Relaxed crystal structures

BeSiAsP (Cc), relaxed in r2SCANh:
{"group": "Cc", "cell": {"a": 7.381, "b": 7.381, "c": 6.361, "beta": 125.22}, "sites": [["Be", "4a", 0, 0.1328, 0], ["Si", "4a", 0.0132, 0.3806, 0.4999], ["As", "4a", 0.1242, 0.1167, 0.75], ["P", "4a", 0.1388, 0.3688, 0.2498]]}

Be15CdSi16As16P16 (P1), relaxed in r2SCANh:
{"group": "P1", "cell": {"a": 10.497, "b": 10.496, "c": 12.779, "alpha": 114.12, "beta": 65.95, "gamma": 89.99}, "sites": [["Cd", "1a", 0.4328, 0.4323, 0], ["Be", "1a", 0.0654, 0.0658, 0.2499], ["Be", "1a", 0.4323, 0.4344, 0.5002], ["Be", "1a", 0.0669, 0.0664, 0.7503], ["Be", "1a", 0.4332, 0.934, -0.0001], ["Be", "1a", 0.0583, 0.5701, 0.2552], ["Be", "1a", 0.4335, 0.9347, 0.4999], ["Be", "1a", 0.065, 0.5675, 0.7504], ["Be", "1a", 0.9331, 0.4342, 0.0002], ["Be", "1a", 0.5666, 0.0676, 0.2496], ["Be", "1a", 0.9329, 0.4332, 0.5], ["Be", "1a", 0.5681, 0.0596, 0.7453], ["Be", "1a", 0.9331, 0.9337, 0], ["Be", "1a", 0.5682, 0.568, 0.2542], ["Be", "1a", 0.934, 0.9337, 0.5], ["Be", "1a", 0.5695, 0.5691, 0.7455], ["Si", "1a", 0.2996, 0.3142, 0.2535], ["Si", "1a", 0.1837, 0.1972, 0.5], ["Si", "1a", 0.3005, 0.3161, 0.7473], ["Si", "1a", 0.1785, 0.1934, 0.0013], ["Si", "1a", 0.3015, 0.8223, 0.2532], ["Si", "1a", 0.1833, 0.6974, 0.5002], ["Si", "1a", 0.3018, 0.8173, 0.7504], ["Si", "1a", 0.1795, 0.7007, -0.0007], ["Si", "1a", 0.8023, 0.3158, 0.2498], ["Si", "1a", 0.6833, 0.1972, 0.4998], ["Si", "1a", 0.8094, 0.3138, 0.746], ["Si", "1a", 0.6885, 0.1929, -0.0012], ["Si", "1a", 0.8029, 0.8173, 0.2497], ["Si", "1a", 0.683, 0.6975, 0.5], ["Si", "1a", 0.8035, 0.8164, 0.7501], ["Si", "1a", 0.6863, 0.7019, 0.0006], ["As", "1a", 0.3792, 0.0077, 0.3763], ["As", "1a", 0.4961, 0.1211, 0.1243], ["As", "1a", 0.3783, 0.0043, 0.8754], ["As", "1a", 0.4955, 0.1222, 0.6255], ["As", "1a", 0.3781, 0.5037, 0.3747], ["As", "1a", 0.5029, 0.6419, 0.1393], ["As", "1a", 0.3733, 0.5126, 0.8606], ["As", "1a", 0.4958, 0.6227, 0.6235], ["As", "1a", 0.8787, 0.004, 0.3756], ["As", "1a", 0.9925, 0.1177, 0.1253], ["As", "1a", 0.8824, 0.001, 0.875], ["As", "1a", 1.0002, 0.1193, 0.6232], ["As", "1a", 0.8752, 0.5042, 0.3771], ["As", "1a", 0.9957, 0.6216, 0.1249], ["As", "1a", 0.8784, 0.5046, 0.8758], ["As", "1a", 0.9959, 0.6206, 0.6245], ["P", "1a", 0.2214, 0.3793, 0.1407], ["P", "1a", 0.1132, 0.2518, 0.3768], ["P", "1a", 0.2437, 0.3854, 0.6239], ["P", "1a", 0.1147, 0.2546, 0.8757], ["P", "1a", 0.246, 0.8849, 0.1244], ["P", "1a", 0.1157, 0.7544, 0.3749], ["P", "1a", 0.2465, 0.8852, 0.6246], ["P", "1a", 0.1118, 0.7569, 0.875], ["P", "1a", 0.7463, 0.3846, 0.1247], ["P", "1a", 0.6142, 0.2548, 0.3755], ["P", "1a", 0.7461, 0.3843, 0.6251], ["P", "1a", 0.6372, 0.2315, 0.8595], ["P", "1a", 0.7484, 0.8881, 0.1249], ["P", "1a", 0.6162, 0.7557, 0.3763], ["P", "1a", 0.7478, 0.8819, 0.6232], ["P", "1a", 0.6153, 0.7547, 0.875]]}

Be16Si16As16P15N (P1), relaxed in r2SCANh:
{"group": "P1", "cell": {"a": 10.366, "b": 10.37, "c": 12.628, "alpha": 114.09, "beta": 65.99, "gamma": 89.99}, "sites": [["Be", "1a", 0.4332, 0.434, 0], ["Be", "1a", 0.0985, 0.0778, 0.2283], ["Be", "1a", 0.4644, 0.4437, 0.4749], ["Be", "1a", 0.101, 0.0809, 0.7324], ["Be", "1a", 0.4666, 0.9447, -0.0216], ["Be", "1a", 0.1302, 0.5434, 0.2065], ["Be", "1a", 0.4663, 0.9455, 0.4786], ["Be", "1a", 0.0986, 0.578, 0.7281], ["Be", "1a", 0.9669, 0.4449, -0.0212], ["Be", "1a", 0.5957, 0.0784, 0.2282], ["Be", "1a", 0.9654, 0.4441, 0.4776], ["Be", "1a", 0.5996, 0.0774, 0.729], ["Be", "1a", 0.9687, 0.9462, -0.0216], ["Be", "1a", 0.5983, 0.5774, 0.2282], ["Be", "1a", 0.9692, 0.9391, 0.4751], ["Be", "1a", 0.5963, 0.5756, 0.7311], ["Si", "1a", 0.3276, 0.3346, 0.2114], ["Si", "1a", 0.2161, 0.2109, 0.4756], ["Si", "1a", 0.3353, 0.3288, 0.7291], ["Si", "1a", 0.2255, 0.2307, -0.0046], ["Si", "1a", 0.3353, 0.8263, 0.2283], ["Si", "1a", 0.2166, 0.7085, 0.4776], ["Si", "1a", 0.3353, 0.8321, 0.7305], ["Si", "1a", 0.2164, 0.7074, -0.0217], ["Si", "1a", 0.8356, 0.327, 0.2284], ["Si", "1a", 0.7157, 0.2073, 0.4781], ["Si", "1a", 0.831, 0.3271, 0.7303], ["Si", "1a", 0.7158, 0.2078, -0.0218], ["Si", "1a", 0.8377, 0.8246, 0.2288], ["Si", "1a", 0.72, 0.7065, 0.4767], ["Si", "1a", 0.8362, 0.8269, 0.7285], ["Si", "1a", 0.7145, 0.7042, -0.0222], ["As", "1a", 0.4107, 0.0154, 0.3539], ["As", "1a", 0.5223, 0.1374, 0.1038], ["As", "1a", 0.4119, 0.0216, 0.8584], ["As", "1a", 0.5283, 0.1315, 0.6043], ["As", "1a", 0.4088, 0.5116, 0.3464], ["As", "1a", 0.5239, 0.6265, 0.1036], ["As", "1a", 0.4101, 0.5118, 0.8605], ["As", "1a", 0.5281, 0.6315, 0.6032], ["As", "1a", 0.9131, 0.0144, 0.3535], ["As", "1a", 1.0349, 0.1371, 0.1029], ["As", "1a", 0.9129, 0.0155, 0.8538], ["As", "1a", 1.0295, 0.1315, 0.6034], ["As", "1a", 0.9186, 0.5119, 0.3485], ["As", "1a", 1.0339, 0.6268, 0.1033], ["As", "1a", 0.9127, 0.513, 0.8528], ["As", "1a", 1.0293, 0.6307, 0.6026], ["N", "1a", 0.2783, 0.3796, 0.1033], ["P", "1a", 0.148, 0.2676, 0.3474], ["P", "1a", 0.2785, 0.3975, 0.603], ["P", "1a", 0.1516, 0.2694, 0.8613], ["P", "1a", 0.2788, 0.8965, 0.1034], ["P", "1a", 0.1499, 0.7532, 0.3456], ["P", "1a", 0.2787, 0.8981, 0.6036], ["P", "1a", 0.1481, 0.7652, 0.853], ["P", "1a", 0.7787, 0.3965, 0.1033], ["P", "1a", 0.6464, 0.2643, 0.3526], ["P", "1a", 0.7777, 0.3964, 0.6034], ["P", "1a", 0.6394, 0.267, 0.8587], ["P", "1a", 0.7787, 0.8946, 0.1032], ["P", "1a", 0.647, 0.7642, 0.3537], ["P", "1a", 0.78, 0.8963, 0.6031], ["P", "1a", 0.6468, 0.7642, 0.8534]]}

Be16PbSi15As16P16 (P1), relaxed in r2SCANh:
{"group": "P1", "cell": {"a": 10.477, "b": 10.477, "c": 12.791, "alpha": 114.07, "beta": 65.96, "gamma": 89.99}, "sites": [["Be", "1a", 0.4332, 0.434, 0], ["Be", "1a", 0.0615, 0.0617, 0.2558], ["Be", "1a", 0.433, 0.4351, 0.5096], ["Be", "1a", 0.0645, 0.0651, 0.7551], ["Be", "1a", 0.4344, 0.927, 0.0009], ["Be", "1a", 0.0613, 0.568, 0.2542], ["Be", "1a", 0.432, 0.9333, 0.5049], ["Be", "1a", 0.0645, 0.5655, 0.7553], ["Be", "1a", 0.9308, 0.4327, 0.005], ["Be", "1a", 0.5684, 0.0628, 0.2552], ["Be", "1a", 0.9256, 0.4335, 0.5097], ["Be", "1a", 0.5647, 0.0651, 0.7548], ["Be", "1a", 0.9326, 0.9326, 0.0055], ["Be", "1a", 0.5675, 0.5689, 0.255], ["Be", "1a", 0.9317, 0.9313, 0.5049], ["Be", "1a", 0.5648, 0.5653, 0.7551], ["Pb", "1a", 0.3021, 0.3154, 0.2551], ["Si", "1a", 0.1776, 0.1935, 0.5091], ["Si", "1a", 0.3005, 0.3153, 0.7543], ["Si", "1a", 0.1799, 0.1966, 0.0014], ["Si", "1a", 0.3015, 0.8151, 0.2549], ["Si", "1a", 0.1822, 0.7008, 0.5082], ["Si", "1a", 0.3015, 0.8167, 0.7558], ["Si", "1a", 0.1815, 0.6965, 0.0051], ["Si", "1a", 0.8013, 0.3152, 0.2551], ["Si", "1a", 0.6814, 0.1954, 0.5051], ["Si", "1a", 0.8004, 0.3144, 0.7558], ["Si", "1a", 0.6874, 0.1924, 0.0015], ["Si", "1a", 0.8011, 0.8152, 0.255], ["Si", "1a", 0.6826, 0.6959, 0.5048], ["Si", "1a", 0.8027, 0.8141, 0.7542], ["Si", "1a", 0.6822, 0.6953, 0.0051], ["As", "1a", 0.3768, 0.0032, 0.38], ["As", "1a", 0.5148, 0.0987, 0.1165], ["As", "1a", 0.377, 0.0042, 0.8809], ["As", "1a", 0.494, 0.1198, 0.6303], ["As", "1a", 0.3858, 0.5222, 0.3939], ["As", "1a", 0.4943, 0.6191, 0.1297], ["As", "1a", 0.3774, 0.5042, 0.8772], ["As", "1a", 0.496, 0.6221, 0.6326], ["As", "1a", 0.876, 0.0009, 0.3803], ["As", "1a", 0.9953, 0.1206, 0.1303], ["As", "1a", 0.882, 0, 0.8779], ["As", "1a", 0.9917, 0.1171, 0.6328], ["As", "1a", 0.8779, 0.5022, 0.3803], ["As", "1a", 0.9928, 0.6209, 0.1298], ["As", "1a", 0.8773, 0.5022, 0.8799], ["As", "1a", 0.9959, 0.619, 0.6293], ["P", "1a", 0.2387, 0.3919, 0.1157], ["P", "1a", 0.0922, 0.2458, 0.3941], ["P", "1a", 0.2435, 0.3832, 0.6296], ["P", "1a", 0.1112, 0.2525, 0.8774], ["P", "1a", 0.245, 0.8836, 0.1298], ["P", "1a", 0.1144, 0.752, 0.3798], ["P", "1a", 0.2445, 0.8879, 0.6322], ["P", "1a", 0.1137, 0.7531, 0.8799], ["P", "1a", 0.744, 0.383, 0.1301], ["P", "1a", 0.6133, 0.2532, 0.3805], ["P", "1a", 0.7404, 0.3835, 0.6327], ["P", "1a", 0.6133, 0.2519, 0.8804], ["P", "1a", 0.746, 0.8823, 0.1301], ["P", "1a", 0.6147, 0.7543, 0.3801], ["P", "1a", 0.7447, 0.8833, 0.6301], ["P", "1a", 0.6158, 0.749, 0.8777]]}

Be16Si16SbAs15P16 (P1), relaxed in r2SCANh:
{"group": "P1", "cell": {"a": 10.463, "b": 10.465, "c": 12.756, "alpha": 114.04, "beta": 65.93, "gamma": 89.99}, "sites": [["Be", "1a", 0.4332, 0.434, 0], ["Be", "1a", 0.0656, 0.0688, 0.2515], ["Be", "1a", 0.4327, 0.4365, 0.5015], ["Be", "1a", 0.0659, 0.0694, 0.7514], ["Be", "1a", 0.4329, 0.9355, 0.0012], ["Be", "1a", 0.0651, 0.5673, 0.2513], ["Be", "1a", 0.4373, 0.9316, 0.5095], ["Be", "1a", 0.0644, 0.5713, 0.7529], ["Be", "1a", 0.9326, 0.4362, 0.0014], ["Be", "1a", 0.5786, 0.0728, 0.2433], ["Be", "1a", 0.932, 0.4374, 0.5015], ["Be", "1a", 0.5665, 0.0688, 0.7524], ["Be", "1a", 0.9349, 0.9361, 0.0002], ["Be", "1a", 0.5656, 0.5687, 0.2514], ["Be", "1a", 0.9329, 0.9362, 0.5013], ["Be", "1a", 0.5655, 0.5688, 0.7513], ["Si", "1a", 0.3023, 0.3189, 0.2515], ["Si", "1a", 0.1741, 0.2095, 0.5077], ["Si", "1a", 0.3018, 0.3192, 0.7517], ["Si", "1a", 0.1834, 0.1991, 0.0011], ["Si", "1a", 0.2992, 0.8092, 0.245], ["Si", "1a", 0.1831, 0.6993, 0.5012], ["Si", "1a", 0.3022, 0.8177, 0.752], ["Si", "1a", 0.1818, 0.6985, 0.0003], ["Si", "1a", 0.8038, 0.3201, 0.2515], ["Si", "1a", 0.6834, 0.1996, 0.5013], ["Si", "1a", 0.8004, 0.3195, 0.7522], ["Si", "1a", 0.6834, 0.2004, 0.0008], ["Si", "1a", 0.8029, 0.8187, 0.2513], ["Si", "1a", 0.6848, 0.6983, 0.5012], ["Si", "1a", 0.8025, 0.8192, 0.7515], ["Si", "1a", 0.6829, 0.6993, 0.0011], ["Sb", "1a", 0.3842, 0.006, 0.3764], ["As", "1a", 0.4967, 0.1235, 0.1249], ["As", "1a", 0.3788, 0.0058, 0.8763], ["As", "1a", 0.4966, 0.1248, 0.629], ["As", "1a", 0.3787, 0.5063, 0.3764], ["As", "1a", 0.4966, 0.6191, 0.1238], ["As", "1a", 0.3783, 0.5062, 0.8763], ["As", "1a", 0.4962, 0.6228, 0.6262], ["As", "1a", 0.8788, 0.0063, 0.3764], ["As", "1a", 0.9958, 0.1234, 0.1264], ["As", "1a", 0.8788, 0.0067, 0.8764], ["As", "1a", 0.993, 0.1249, 0.6282], ["As", "1a", 0.8798, 0.5062, 0.3764], ["As", "1a", 0.9954, 0.6226, 0.1265], ["As", "1a", 0.8782, 0.5063, 0.8765], ["As", "1a", 0.9954, 0.6235, 0.6266], ["P", "1a", 0.2458, 0.3869, 0.126], ["P", "1a", 0.1119, 0.2586, 0.3765], ["P", "1a", 0.2437, 0.3921, 0.6293], ["P", "1a", 0.1142, 0.2564, 0.8766], ["P", "1a", 0.2443, 0.8855, 0.1242], ["P", "1a", 0.1121, 0.7538, 0.3762], ["P", "1a", 0.2451, 0.8867, 0.628], ["P", "1a", 0.114, 0.7565, 0.8763], ["P", "1a", 0.7457, 0.3877, 0.1265], ["P", "1a", 0.6165, 0.2582, 0.3759], ["P", "1a", 0.7453, 0.3878, 0.6263], ["P", "1a", 0.6141, 0.256, 0.8763], ["P", "1a", 0.7496, 0.8858, 0.1236], ["P", "1a", 0.6163, 0.7544, 0.3767], ["P", "1a", 0.7459, 0.8873, 0.6264], ["P", "1a", 0.6145, 0.7562, 0.8761]]}

Be16Si16BiAs15P16 (P1), relaxed in r2SCANh:
{"group": "P1", "cell": {"a": 10.473, "b": 10.476, "c": 12.768, "alpha": 114.05, "beta": 65.93, "gamma": 89.99}, "sites": [["Be", "1a", 0.4332, 0.434, 0], ["Be", "1a", 0.0655, 0.0696, 0.2519], ["Be", "1a", 0.4323, 0.4375, 0.5021], ["Be", "1a", 0.0657, 0.0704, 0.752], ["Be", "1a", 0.4327, 0.936, 0.0017], ["Be", "1a", 0.0649, 0.5677, 0.2517], ["Be", "1a", 0.4387, 0.9303, 0.5141], ["Be", "1a", 0.0638, 0.5728, 0.7539], ["Be", "1a", 0.9323, 0.4371, 0.0019], ["Be", "1a", 0.5842, 0.0755, 0.2396], ["Be", "1a", 0.9317, 0.4384, 0.502], ["Be", "1a", 0.5667, 0.0695, 0.7533], ["Be", "1a", 0.9355, 0.9369, 0.0003], ["Be", "1a", 0.5654, 0.5693, 0.2518], ["Be", "1a", 0.9329, 0.9369, 0.5018], ["Be", "1a", 0.5652, 0.5695, 0.7518], ["Si", "1a", 0.3021, 0.3197, 0.2521], ["Si", "1a", 0.1718, 0.2127, 0.5097], ["Si", "1a", 0.3013, 0.3203, 0.7523], ["Si", "1a", 0.1833, 0.1997, 0.0016], ["Si", "1a", 0.2982, 0.8076, 0.2439], ["Si", "1a", 0.183, 0.6999, 0.5015], ["Si", "1a", 0.302, 0.818, 0.7529], ["Si", "1a", 0.1813, 0.6991, 0.0006], ["Si", "1a", 0.8043, 0.3215, 0.252], ["Si", "1a", 0.6835, 0.2003, 0.5017], ["Si", "1a", 0.7998, 0.3203, 0.7528], ["Si", "1a", 0.6835, 0.2015, 0.0009], ["Si", "1a", 0.8029, 0.8194, 0.2519], ["Si", "1a", 0.6854, 0.6984, 0.5017], ["Si", "1a", 0.8024, 0.82, 0.7521], ["Si", "1a", 0.6825, 0.6998, 0.0014], ["Bi", "1a", 0.3888, 0.0066, 0.377], ["As", "1a", 0.4969, 0.1245, 0.1246], ["As", "1a", 0.3786, 0.0063, 0.8768], ["As", "1a", 0.4968, 0.1264, 0.6305], ["As", "1a", 0.3785, 0.507, 0.3769], ["As", "1a", 0.4966, 0.6186, 0.1234], ["As", "1a", 0.3779, 0.5069, 0.8769], ["As", "1a", 0.4962, 0.6235, 0.6266], ["As", "1a", 0.8787, 0.007, 0.3769], ["As", "1a", 0.9958, 0.1243, 0.1269], ["As", "1a", 0.8786, 0.0077, 0.8769], ["As", "1a", 0.9923, 0.1262, 0.629], ["As", "1a", 0.8803, 0.5069, 0.3769], ["As", "1a", 0.9952, 0.6232, 0.1271], ["As", "1a", 0.8778, 0.507, 0.8769], ["As", "1a", 0.9952, 0.6244, 0.6272], ["P", "1a", 0.2458, 0.3874, 0.1264], ["P", "1a", 0.1112, 0.26, 0.3771], ["P", "1a", 0.2428, 0.3942, 0.6306], ["P", "1a", 0.1141, 0.2572, 0.8771], ["P", "1a", 0.2438, 0.8856, 0.1242], ["P", "1a", 0.1114, 0.7539, 0.3765], ["P", "1a", 0.2446, 0.887, 0.6293], ["P", "1a", 0.1137, 0.7573, 0.877], ["P", "1a", 0.7456, 0.3886, 0.127], ["P", "1a", 0.6172, 0.2598, 0.3763], ["P", "1a", 0.7452, 0.3885, 0.6267], ["P", "1a", 0.614, 0.2566, 0.8766], ["P", "1a", 0.7508, 0.8858, 0.1232], ["P", "1a", 0.6169, 0.7544, 0.3774], ["P", "1a", 0.7459, 0.8879, 0.6269], ["P", "1a", 0.6144, 0.7569, 0.8765]]}

Be16Si15CAs16P16 (P1), relaxed in r2SCANh:
{"group": "P1", "cell": {"a": 10.381, "b": 10.381, "c": 12.645, "alpha": 114.05, "beta": 65.92, "gamma": 89.99}, "sites": [["Be", "1a", 0.4332, 0.434, 0], ["Be", "1a", 0.0733, 0.0756, 0.2425], ["Be", "1a", 0.4324, 0.4326, 0.4884], ["Be", "1a", 0.068, 0.0704, 0.7433], ["Be", "1a", 0.4307, 0.944, -0.002], ["Be", "1a", 0.0732, 0.5645, 0.2441], ["Be", "1a", 0.4346, 0.9363, 0.4935], ["Be", "1a", 0.0678, 0.5697, 0.7431], ["Be", "1a", 0.9359, 0.4367, -0.0066], ["Be", "1a", 0.5622, 0.0745, 0.2439], ["Be", "1a", 0.9441, 0.4356, 0.4868], ["Be", "1a", 0.5676, 0.0701, 0.7435], ["Be", "1a", 0.9342, 0.9371, -0.0071], ["Be", "1a", 0.5633, 0.5646, 0.2425], ["Be", "1a", 0.9353, 0.938, 0.4933], ["Be", "1a", 0.5676, 0.5696, 0.7432], ["C", "1a", 0.3023, 0.3193, 0.2433], ["Si", "1a", 0.19, 0.2038, 0.4873], ["Si", "1a", 0.3049, 0.3194, 0.7443], ["Si", "1a", 0.1881, 0.2011, -0.001], ["Si", "1a", 0.3041, 0.8199, 0.2434], ["Si", "1a", 0.1853, 0.6937, 0.489], ["Si", "1a", 0.3038, 0.8184, 0.7425], ["Si", "1a", 0.1853, 0.6995, -0.0067], ["Si", "1a", 0.8043, 0.3196, 0.2431], ["Si", "1a", 0.686, 0.2008, 0.4933], ["Si", "1a", 0.8055, 0.3205, 0.7422], ["Si", "1a", 0.6778, 0.2045, -0.0024], ["Si", "1a", 0.8045, 0.8197, 0.2432], ["Si", "1a", 0.6842, 0.7003, 0.4933], ["Si", "1a", 0.8028, 0.8208, 0.744], ["Si", "1a", 0.6849, 0.701, -0.0069], ["As", "1a", 0.3817, 0.0069, 0.3685], ["As", "1a", 0.4755, 0.1447, 0.1319], ["As", "1a", 0.3816, 0.0057, 0.8674], ["As", "1a", 0.4982, 0.1231, 0.6181], ["As", "1a", 0.373, 0.4853, 0.3545], ["As", "1a", 0.4977, 0.624, 0.1185], ["As", "1a", 0.3813, 0.5052, 0.8719], ["As", "1a", 0.4956, 0.6206, 0.6153], ["As", "1a", 0.8838, 0.0091, 0.3679], ["As", "1a", 0.9971, 0.1227, 0.1183], ["As", "1a", 0.8761, 0.0101, 0.8709], ["As", "1a", 1.001, 0.1263, 0.6148], ["As", "1a", 0.8809, 0.5076, 0.3681], ["As", "1a", 0.9996, 0.6215, 0.119], ["As", "1a", 0.8815, 0.5076, 0.8686], ["As", "1a", 0.9961, 0.624, 0.6192], ["P", "1a", 0.2553, 0.3804, 0.135], ["P", "1a", 0.1399, 0.2655, 0.3517], ["P", "1a", 0.2479, 0.3892, 0.6192], ["P", "1a", 0.1183, 0.2574, 0.8719], ["P", "1a", 0.2468, 0.889, 0.1185], ["P", "1a", 0.1151, 0.7573, 0.3682], ["P", "1a", 0.2474, 0.8841, 0.6156], ["P", "1a", 0.1154, 0.7568, 0.8685], ["P", "1a", 0.7477, 0.3894, 0.1181], ["P", "1a", 0.6161, 0.2566, 0.368], ["P", "1a", 0.7526, 0.3892, 0.6149], ["P", "1a", 0.6163, 0.2578, 0.8674], ["P", "1a", 0.7455, 0.891, 0.1184], ["P", "1a", 0.614, 0.7551, 0.3679], ["P", "1a", 0.7473, 0.8893, 0.6179], ["P", "1a", 0.613, 0.7614, 0.8709]]}

MgBe15Si16As16P16 (P1), relaxed in r2SCANh:
{"group": "P1", "cell": {"a": 10.493, "b": 10.491, "c": 12.774, "alpha": 114.11, "beta": 65.95, "gamma": 89.99}, "sites": [["Mg", "1a", 0.4329, 0.4323, 0.0001], ["Be", "1a", 0.0654, 0.0659, 0.2499], ["Be", "1a", 0.4325, 0.4343, 0.5002], ["Be", "1a", 0.0667, 0.0663, 0.7503], ["Be", "1a", 0.4332, 0.934, -0.0001], ["Be", "1a", 0.0592, 0.5698, 0.2546], ["Be", "1a", 0.4335, 0.9345, 0.4999], ["Be", "1a", 0.0652, 0.5675, 0.7503], ["Be", "1a", 0.9332, 0.4341, 0.0001], ["Be", "1a", 0.5667, 0.0674, 0.2496], ["Be", "1a", 0.933, 0.4334, 0.4999], ["Be", "1a", 0.5678, 0.0606, 0.7459], ["Be", "1a", 0.9331, 0.9336, 0], ["Be", "1a", 0.5677, 0.568, 0.2533], ["Be", "1a", 0.9338, 0.9338, 0.5001], ["Be", "1a", 0.5687, 0.5686, 0.7464], ["Si", "1a", 0.2998, 0.3142, 0.2534], ["Si", "1a", 0.1839, 0.1971, 0.5], ["Si", "1a", 0.3006, 0.3163, 0.7476], ["Si", "1a", 0.1787, 0.1937, 0.0012], ["Si", "1a", 0.3018, 0.8218, 0.2528], ["Si", "1a", 0.1833, 0.6974, 0.5001], ["Si", "1a", 0.302, 0.817, 0.7503], ["Si", "1a", 0.18, 0.7004, -0.0007], ["Si", "1a", 0.8024, 0.3161, 0.2499], ["Si", "1a", 0.6834, 0.1973, 0.4998], ["Si", "1a", 0.8093, 0.3141, 0.7462], ["Si", "1a", 0.6883, 0.1932, -0.0012], ["Si", "1a", 0.8028, 0.8171, 0.2498], ["Si", "1a", 0.6829, 0.6974, 0.5], ["Si", "1a", 0.8033, 0.8164, 0.75], ["Si", "1a", 0.686, 0.7014, 0.0007], ["As", "1a", 0.3793, 0.0072, 0.3761], ["As", "1a", 0.4962, 0.121, 0.1244], ["As", "1a", 0.3783, 0.0042, 0.8754], ["As", "1a", 0.4955, 0.1221, 0.6253], ["As", "1a", 0.3781, 0.5037, 0.3748], ["As", "1a", 0.5018, 0.639, 0.1367], ["As", "1a", 0.3734, 0.5112, 0.8633], ["As", "1a", 0.4959, 0.6224, 0.6238], ["As", "1a", 0.8786, 0.0039, 0.3756], ["As", "1a", 0.9927, 0.1179, 0.1253], ["As", "1a", 0.8821, 0.001, 0.875], ["As", "1a", 1, 0.1194, 0.6233], ["As", "1a", 0.8757, 0.5044, 0.3769], ["As", "1a", 0.9957, 0.6217, 0.1249], ["As", "1a", 0.8787, 0.5047, 0.8756], ["As", "1a", 0.9958, 0.6207, 0.6246], ["P", "1a", 0.2241, 0.3795, 0.1391], ["P", "1a", 0.1133, 0.2519, 0.3767], ["P", "1a", 0.244, 0.3854, 0.6239], ["P", "1a", 0.1145, 0.2544, 0.8755], ["P", "1a", 0.2459, 0.8852, 0.1245], ["P", "1a", 0.1156, 0.7545, 0.3749], ["P", "1a", 0.2465, 0.8851, 0.6246], ["P", "1a", 0.1121, 0.7567, 0.875], ["P", "1a", 0.7462, 0.3847, 0.1248], ["P", "1a", 0.6144, 0.2548, 0.3754], ["P", "1a", 0.7462, 0.3845, 0.625], ["P", "1a", 0.6354, 0.2341, 0.8611], ["P", "1a", 0.7482, 0.8878, 0.1249], ["P", "1a", 0.6158, 0.7553, 0.3761], ["P", "1a", 0.7474, 0.8823, 0.6233], ["P", "1a", 0.6152, 0.7546, 0.875]]}
